Relaxed structures: amorphous Si70Al18B12 oxide

A learned potential made each cell by melting and quenching, and DFT then relaxed it at 0 K.

A cell of the glass, with its volume free (Al6B4O63Si24), relaxed in r2SCAN+rVV10:
97
Lattice="11.2752 0 0 0 11.2752 0 0 0 11.2752" pbc="T T T"
B 4.18 8.464 0.336
O 2.732 5.124 0.43
O 9.462 10.356 0.476
Si 6.122 10.31 0.691
O 4.897 0.039 0.84
B 7.364 5.381 0.787
O 5.434 8.823 0.8
Si 10.993 10.5 0.919
Si 0.167 2.373 1.051
Si 9.929 4.848 1.051
O 3.33 7.775 1.125
O 11.182 0.812 1.168
O 10.069 3.239 1.197
O 6.235 5.933 1.321
O 8.486 5.376 1.559
Al 2.991 6.215 1.703
O 11.032 5.539 1.974
O 7.173 10.654 1.97
O 0.077 9.612 2.197
Al 4.199 0.486 2.348
O 1.149 2.781 2.273
O 2.49 0.455 2.535
O 4.645 2.165 2.533
Si 5.886 5.581 2.86
O 4.274 5.819 2.939
O 6.353 4.074 3.151
O 1.914 6.053 3.15
Si 7.564 0.114 3.33
Si 1.732 1.628 3.274
Si 0.291 5.898 3.45
O 6.918 1.537 3.646
Si 5.739 2.634 3.568
O 9.111 0.493 3.682
O 4.847 10.801 3.723
Al 11 8.991 3.8
O 0.411 0.965 4.011
O 6.5 6.541 3.99
O 11.055 7.277 3.979
O 9.365 9.326 4.309
O 2.588 2.431 4.381
Al 3.206 6.103 4.387
Si 10.215 1.204 4.597
O 0.11 4.734 4.571
O 7.009 10.267 4.555
B 5.498 10.16 4.657
O 10.01 2.799 4.797
O 5.139 2.786 5.076
B 11.122 3.554 5.181
O 3.283 7.617 5.155
O 0.669 9.626 5.182
Si 3.609 3.189 5.396
O 3.389 4.76 5.378
Si 8.233 9.314 5.392
Si 6.799 6.595 5.578
O 5.112 9.429 5.729
O 7.775 7.839 5.778
O 7.529 5.216 6.04
O 10.413 0.419 6.112
O 0.64 3.04 6.173
Si 0.613 10.792 6.21
O 1.813 0.549 6.337
Si 4.322 8.093 6.272
O 5.454 6.908 6.423
O 8.42 10.091 6.765
Si 1.703 2.062 6.929
O 3.198 2.644 6.868
O 8.105 2.86 7.434
Si 7.814 4.497 7.444
O 3.62 8.383 7.701
Al 9.62 10.809 7.709
O 0.21 10.409 7.821
O 9.09 5.179 8.216
O 6.5 4.717 8.366
O 1.176 1.912 8.451
O 8.743 0.6 8.926
Si 8.231 2.186 8.937
O 0.23 4.333 8.856
Si 2.989 7.982 9.148
O 1.363 8.399 9.071
O 9.828 9.578 9.189
Si 0.254 9.553 9.323
Si 1.224 3.192 9.445
O 2.682 3.818 9.395
Si 10 4.51 9.385
O 3.184 6.392 9.406
O 6.835 2.513 9.726
O 9.426 2.998 9.667
Si 6.317 4.086 9.846
Si 3.36 5.002 10.241
O 3.796 8.782 10.301
Al 8.64 10.462 10.283
O 4.879 4.449 10.387
O 6.979 10.387 10.602
O 7.389 4.807 10.833
O 10.107 5.32 10.78
O 0.573 10.178 10.77
O 0.832 2.724 10.913

A cell of the glass, with its volume free (Al6B4O63Si24), relaxed in r2SCAN+rVV10:
97
Lattice="11.0214 0 0 0 11.0214 0 0 0 11.0214" pbc="T T T"
O 3.286 9.867 0.009
O 5.871 3.812 0.105
O 10.928 6.952 0.092
Si 7.388 3.235 0.159
Si 9.713 8.024 0.268
Si 3.92 0.165 0.532
O 4.903 5.96 0.454
B 4.907 4.621 0.58
O 10.311 9.419 0.755
O 5.608 0.218 0.951
Al 0.256 1.981 1.047
Si 2.129 4.717 0.982
O 3.723 4.061 1.092
O 0.792 0.338 1.307
O 1.576 3.243 1.449
O 8.775 7.413 1.414
O 3.224 1.08 1.571
O 7.747 3.103 1.707
Si 0.429 9.892 1.829
O 2.008 5.988 1.913
O 1.503 8.639 1.962
O 9.598 4.931 2.08
O 10.173 2.342 2.323
Al 3.203 2.632 2.255
Si 8.727 6.236 2.501
Si 9.081 3.445 2.591
O 7.182 5.794 2.637
Al 6.02 0.65 2.844
Si 1.901 7.325 2.867
O 5.14 2.222 2.974
O 10.841 9.935 3.329
O 5.523 10.074 3.269
O 7.523 0.861 3.687
O 3.252 7.498 3.668
O 5.173 4.824 3.848
O 3.104 3.253 3.87
O 0.715 6.928 3.908
Si 6.366 5.918 4.046
O 9.186 6.748 3.968
O 8.624 3.624 4.126
Si 4.69 3.309 4.175
O 6.082 7.501 4.201
Si 5.9 9.131 4.531
Si 10.478 7.005 4.892
Si 10.723 9.965 4.92
Si 7.989 0.156 5.064
B 8.095 4.188 5.243
O 7.295 9.707 5.172
O 9.593 0.011 5.266
O 7.264 5.273 5.257
Al 3.739 7.708 5.313
O 10.345 8.491 5.531
O 5.217 2.746 5.598
O 4.677 9.138 5.559
O 1.117 10.304 5.684
O 10.601 5.939 6.145
O 4.452 6.363 6.174
O 2.179 8.151 6.161
O 7.599 1.056 6.362
O 8.432 3.625 6.446
B 1.632 9.4 6.543
Si 5.06 2.778 7.213
Si 7.945 2.326 7.277
O 4.305 4.101 7.65
Si 4.032 5.683 7.558
O 4.162 1.536 7.74
Si 10.21 5.75 7.712
O 2.468 5.928 7.756
Al 1.805 7.504 7.832
O 8.774 6.442 7.909
O 1.488 9.339 7.918
O 6.499 2.692 7.955
O 6.863 8.285 8.196
O 9.061 2.089 8.421
O 4.23 9.328 8.44
O 10.384 4.344 8.47
O 0.274 6.72 8.558
B 3.631 1.012 8.849
O 4.778 6.304 8.864
Si 7.938 7.321 8.961
Si 5.702 9.111 9.009
O 2.509 0.385 9.058
Al 2.71 9.623 9.345
Si 9.75 3.168 9.435
O 6.451 10.524 9.408
O 2.131 7.805 9.698
O 8.935 8.209 9.888
O 7.13 6.305 9.954
O 4.497 1.1 10.118
Si 1.069 6.634 10.075
Si 5.571 6.695 10.195
O 8.526 3.909 10.27
Si 6.121 0.657 10.43
O 5.546 8.29 10.428
O 10.757 2.502 10.475
O 1.726 5.203 10.509
O 7.255 1.721 10.581

A cell of the glass, with its volume free (Al6B4O63Si24), relaxed in r2SCAN+rVV10:
97
Lattice="11.5912 0 0 0 11.5912 0 0 0 11.5912" pbc="T T T"
O 7.182 0.869 0.014
O 5.809 10.222 0.014
O 10.095 5.079 0.372
Si 4.354 6.161 0.363
O 0.623 7.12 0.493
Al 10.282 10.794 0.516
Si 7.792 2.21 0.597
Si 4.029 1.436 0.717
O 4.961 7.581 0.679
O 4.116 3.052 0.774
O 9.359 2.074 0.881
O 2.534 1.006 1.006
Al 5.445 9.09 1.228
Al 1.183 0.055 1.336
O 10.893 9.381 1.293
O 6.988 5.353 1.413
O 11.058 0.575 1.537
B 10.552 1.881 1.53
O 8.736 10.741 1.523
Si 11.359 7.934 1.609
O 4.103 5.405 1.811
B 7.886 9.881 1.838
O 5.026 0.926 1.974
Si 10.154 5.42 1.968
O 10.035 7.039 2.001
O 7.147 2.641 2.143
O 11.273 2.848 2.073
O 6.984 9.049 2.14
Si 3.817 3.855 2.162
O 4.136 9.589 2.348
B 2.989 10.043 2.538
O 1.833 10.554 2.596
O 2.375 3.602 2.736
Al 7.469 4.449 2.772
O 9.169 4.575 2.871
O 0.05 5.301 2.857
O 0.741 7.851 2.937
Si 5.843 1.904 2.964
O 4.92 3.217 3.241
Al 0.74 3.622 3.176
Si 0.573 6.56 3.876
O 6.552 1.213 4.212
O 6.731 4.989 4.25
O 1.979 6.043 4.45
O 6.145 10.268 4.699
O 0.541 3.351 4.841
Si 5.695 5.925 4.936
O 11.071 6.819 5.036
Si 6.938 11.554 5.219
O 4.307 5.282 5.34
O 6.034 7.391 5.296
O 8.547 11.272 5.263
O 3.707 8.867 5.409
Al 5.436 9.027 5.689
O 10.168 9.253 5.719
Si 2.754 5.591 5.813
O 1.084 8.613 5.992
O 10.959 0.244 6.064
B 1.097 3.356 6.061
Si 11.164 8.051 6.118
Si 9.75 10.753 6.211
O 2.082 4.277 6.434
Si 2.617 8.43 6.495
O 6.559 0.423 6.727
O 2.784 6.828 6.846
O 0.703 2.462 7.014
O 1.751 0.083 7.077
Si 0.356 0.905 7.187
O 5.847 9.532 7.317
O 10.821 7.41 7.566
O 2.793 9.334 7.821
O 9.43 10.595 7.815
Si 5.807 11.06 7.816
O 4.264 11.588 7.811
Si 2.824 10.951 8.039
O 11.218 0.707 8.632
Si 11.021 6.784 9.028
Si 10.409 10.939 9.08
O 0.037 9.801 9.211
O 10.343 5.277 9.252
O 6.424 11.352 9.287
O 0.987 6.784 9.46
O 2.372 11.127 9.581
Si 1.294 10.113 10.216
O 10.097 7.38 10.287
O 9.684 11.054 10.497
O 7.953 5.821 10.557
Si 9.56 5.833 10.602
O 2.076 8.794 10.734
Si 6.03 11.588 10.828
O 4.667 0.892 10.941
Si 1.68 7.225 10.86
O 5.366 5.301 10.995
O 7.346 3.429 11.248
O 2.944 6.289 11.162
Si 6.884 4.989 11.446
O 0.64 10.895 11.464

A cell of the glass, with its volume free (Al6B4O63Si24), relaxed in r2SCAN+rVV10:
97
Lattice="11.2528 0 0 0 11.2528 0 0 0 11.2528" pbc="T T T"
O 1.924 11.075 0.054
O 0.883 2.282 0.436
O 9.994 3.889 0.476
O 1.205 4.897 0.643
Si 3.415 10.626 0.58
Si 0.249 3.653 1.026
Si 1.609 6.405 1.048
O 3.49 9.062 0.974
Si 4.235 7.613 1.067
O 5.274 4.67 1.183
O 3.13 6.521 1.583
O 3.392 0.083 2.074
O 0.586 7.003 2.126
O 5.443 7.596 2.115
O 0.261 3.542 2.645
Si 5.076 3.964 2.615
O 6.333 2.933 2.775
O 3.75 3.077 2.831
O 0.916 9.524 2.941
O 10.354 1.298 3.156
Al 1.971 10.8 3.164
O 7.756 0.796 3.331
O 1.639 1.321 3.256
Al 3.509 1.445 3.263
Si 0.569 8.005 3.392
O 9.318 10.059 3.471
Si 0.331 2.249 3.602
Al 6.062 8.029 3.671
O 5.171 5.07 3.811
Si 9.24 0.364 3.867
Si 6.67 1.818 3.871
O 7.737 7.96 3.977
O 5.201 1.006 4.137
O 10.392 7.823 4.112
O 5.326 9.544 4.053
Si 9.08 8.733 4.414
O 1.707 7.546 4.465
O 3.111 11.114 4.483
Si 4.652 10.754 4.802
O 0.487 2.695 5.14
O 7.21 2.517 5.197
O 9.449 0.603 5.434
Si 4.994 5.356 5.384
O 5.577 6.96 5.47
B 1.6 7.861 5.797
O 3.541 5.265 5.973
O 9.039 9.17 5.971
O 1.627 9.198 6.165
O 5.912 4.43 6.344
Si 7.244 3.513 6.446
O 8.501 4.542 6.388
O 4.81 10.595 6.384
Al 8.764 10.764 6.57
Si 1.025 2.699 6.674
O 1.481 6.931 6.746
O 7.072 11.109 6.662
O 2.417 1.846 6.806
B 6.084 10.235 6.792
B 8.653 5.779 6.951
Si 6.21 7.376 6.995
Al 2.289 5.484 7.103
O 7.62 6.65 7.126
O 6.311 8.942 7.186
O 1.251 4.156 7.258
O 9.889 6.156 7.409
O 11.162 1.975 7.609
O 11.222 10.536 7.642
Si 1.416 9.767 7.665
O 7.353 2.631 7.785
O 9.106 0.495 8.142
O 5.188 6.846 8.123
O 2.542 10.82 8.089
Si 2.994 1.135 8.169
Si 10.739 0.646 8.375
O 4.53 1.344 8.439
B 10.288 5.75 8.64
Si 7.981 1.573 8.841
O 1.421 8.612 8.794
O 2.842 6.205 8.88
O 0.237 6.141 9.138
O 9.428 4.993 9.388
Si 1.466 7.126 9.382
O 2.175 1.75 9.464
Si 4.465 6.309 9.455
O 6.958 0.637 9.566
O 8.934 2.448 9.82
O 5.049 4.867 9.823
O 11.117 0.607 9.928
Al 5.337 1.089 9.968
Si 8.94 3.924 10.497
Si 1.241 1.127 10.627
O 4.584 7.271 10.736
O 5.44 2.524 10.926
O 7.435 4.327 10.937
O 4.569 11.1 10.888
Si 5.822 4.05 11.023
O 1.586 7.313 10.962

A cell of the glass, with its volume free (Al7B5O66Si24), relaxed in r2SCAN+rVV10:
102
Lattice="11.2183 0 0 0 11.2183 0 0 0 11.2183" pbc="T T T"
O 1.036 2.036 0.027
O 8.486 6.408 0.017
O 10.89 8.345 0.128
O 5.035 5.13 0.323
O 8.678 9.847 0.283
O 6.927 0.247 0.507
Al 4.85 6.973 0.518
O 7.953 2.74 0.766
O 2.174 10.963 0.753
Si 0.488 7.167 0.871
Si 3.686 10.46 0.925
O 2.36 4.001 1.088
O 10.655 6.098 1.447
O 6.167 7.49 1.445
Si 9.034 6.188 1.526
O 3.66 8.953 1.524
Si 7.951 10.546 1.544
Al 3.778 4.719 1.654
O 3.614 6.487 1.783
O 4.519 0.202 1.935
O 1.305 7.78 2.139
O 8.407 4.864 2.2
Si 8.195 3.265 2.272
O 8.952 0.23 2.386
O 8.594 7.443 2.433
Si 2.883 7.818 2.392
O 7.135 9.612 2.57
Si 7.067 7.97 2.696
O 0.279 0.777 2.856
B 3.911 0.766 3.03
O 9.531 2.641 2.973
O 4.614 4.104 2.984
O 2.6 0.381 3.239
O 6.918 2.867 3.203
Si 9.952 1.111 3.275
B 1.432 1.021 3.543
O 4.583 1.628 3.805
Si 5.423 3.022 3.836
O 3.195 7.936 3.927
O 6.604 7.48 4.155
O 1.4 1.871 4.617
O 9.741 0.718 4.831
O 5.489 3.375 5.395
Si 3.12 7.585 5.49
Al 6.155 6.894 5.712
O 1.997 6.445 5.817
O 4.987 10.098 5.787
O 4.49 7.04 6.03
Si 1.676 1.458 6.154
O 2.612 9.004 6.154
Si 10.135 0.189 6.299
O 2.949 0.486 6.311
O 10.167 9.777 6.316
O 6.717 5.393 6.455
B 6.098 9.989 6.57
Si 3.561 10.237 6.574
O 0.404 0.645 6.709
Si 6.106 3.911 6.794
O 1.849 2.895 6.901
O 6.498 8.62 6.853
O 6.714 11.108 7.04
O 0.086 7.449 7.191
O 7.148 2.647 7.26
Si 1.305 6.412 7.264
O 9.073 0.779 7.36
O 8.796 7.858 7.433
Si 10.221 8.596 7.416
B 0.81 3.487 7.534
O 0.671 4.934 7.64
Si 7.54 1.149 7.709
O 5.008 3.946 7.972
O 3.921 10.06 8.146
O 11.006 2.925 8.187
Si 7.433 8.238 8.194
O 2.325 6.765 8.452
O 4.68 1.249 8.866
O 10.401 9.234 8.882
O 9.198 5.259 8.98
Al 4.289 2.916 9.142
Al 10.657 4.401 9.076
O 7.051 6.934 9.058
O 7.327 9.527 9.084
Si 3.825 11.188 9.299
O 7.516 1.036 9.414
O 2.296 0.482 9.492
O 2.779 3.433 9.771
Si 7.98 5.835 9.829
O 1.682 8.924 9.798
Si 2.468 7.481 9.896
O 6.938 4.63 10.138
Si 0.133 9.345 10.173
O 4.006 7.527 10.339
Al 7.737 10.623 10.274
O 0.367 4.393 10.493
O 0.024 10.905 10.573
O 5.47 2.942 10.689
O 4.395 10.523 10.684
Si 1.362 0.547 10.824
B 5.84 4.295 10.816
Si 1.652 3.525 10.938
Al 6.902 1.866 10.962
O 1.612 6.657 11.026

A cell of the glass, with its volume free (Al6B4O65Si25), relaxed in r2SCAN+rVV10:
100
Lattice="11.0549 0 0 0 11.0549 0 0 0 11.0549" pbc="T T T"
O 5.619 7.789 0.037
Si 2.918 1.255 0.25
Si 9.58 10.725 0.225
O 7.915 7.276 0.443
Si 4.126 7.662 0.533
O 3.367 9.077 0.474
O 6.123 0.214 0.606
O 10.625 0.811 0.558
O 1.709 2.254 0.676
Si 4.629 4.114 1.09
O 5.568 2.811 1.196
O 5.569 5.396 1.237
O 8.743 10.253 1.486
O 3.81 0.953 1.577
Si 5.424 1.242 1.579
Si 0.451 1.723 1.558
Si 10.456 4.573 1.576
O 10.568 2.97 1.993
O 9.079 5.326 2.021
Si 8.33 6.776 1.954
O 3.428 4.235 2.16
O 0.704 5.223 2.234
O 4.067 7.379 2.212
O 9.393 7.888 2.497
O 1.038 0.711 2.712
O 1.783 9.045 2.708
Al 5.573 6.135 2.781
O 7.075 6.892 2.94
Si 9.056 9.418 2.854
O 6.109 1.077 3.012
Al 2.19 5.025 3.047
Si 2.925 8.048 3.303
Si 0.939 10.287 3.391
O 10.416 9.993 3.497
O 7.78 9.662 3.778
O 2.35 6.647 3.952
O 5.193 5.088 4.086
O 3.857 8.88 4.291
Si 6.213 1.542 4.532
O 2.72 4.3 4.612
O 4.881 2.463 4.849
O 7.516 2.478 4.797
Si 4.341 3.971 4.842
O 1.471 10.255 4.927
Si 7.098 9.795 5.242
O 6.256 0.14 5.347
O 6.125 8.514 5.491
Si 4.523 8.473 5.733
O 10.098 2.645 5.825
Al 2.743 5.828 5.766
Si 8.511 2.701 6.08
O 3.831 7.113 6.171
O 8.288 9.798 6.318
Si 0.699 9.994 6.311
O 4.217 4.541 6.393
O 10.904 8.583 6.372
O 10.721 0.181 6.507
O 8.26 4.204 6.665
O 1.435 5.472 6.828
O 4.24 9.64 6.783
O 8.148 1.47 7.081
Al 11.026 1.917 7.099
O 8.753 6.886 7.05
Al 9.064 11.045 7.28
Si 9.779 8.066 7.433
O 1.386 2.823 7.489
O 6.393 5.61 7.544
O 1.757 10.124 7.515
Si 8.001 5.494 7.58
O 3.728 0.925 7.74
Si 5.084 4.702 7.775
Si 3.331 10.413 7.822
Si 1.109 4.36 7.942
O 5.246 3.163 8.291
O 9.432 9.523 8.345
O 10.582 4.298 8.364
O 10.14 1.227 8.585
O 4.171 5.657 8.679
Si 4.78 1.66 8.763
O 6.054 0.698 8.928
O 10.503 7.674 8.911
O 8.412 5.289 9.149
O 1.809 4.791 9.348
O 3.603 9.731 9.281
B 10.128 8.885 9.424
B 9.252 1.614 9.528
Si 9.619 4.335 9.657
O 8.957 2.846 9.935
Si 3.207 5.306 9.914
O 3.916 1.722 10.138
O 8.574 0.479 10.189
O 7.292 9.177 10.186
Al 6.801 10.849 10.175
B 3.035 9.897 10.507
O 10.345 9.465 10.602
O 3.918 4.125 10.706
O 2.198 10.947 10.777
O 3.137 6.615 10.869
B 6.96 8.087 10.926
O 10.405 4.713 11
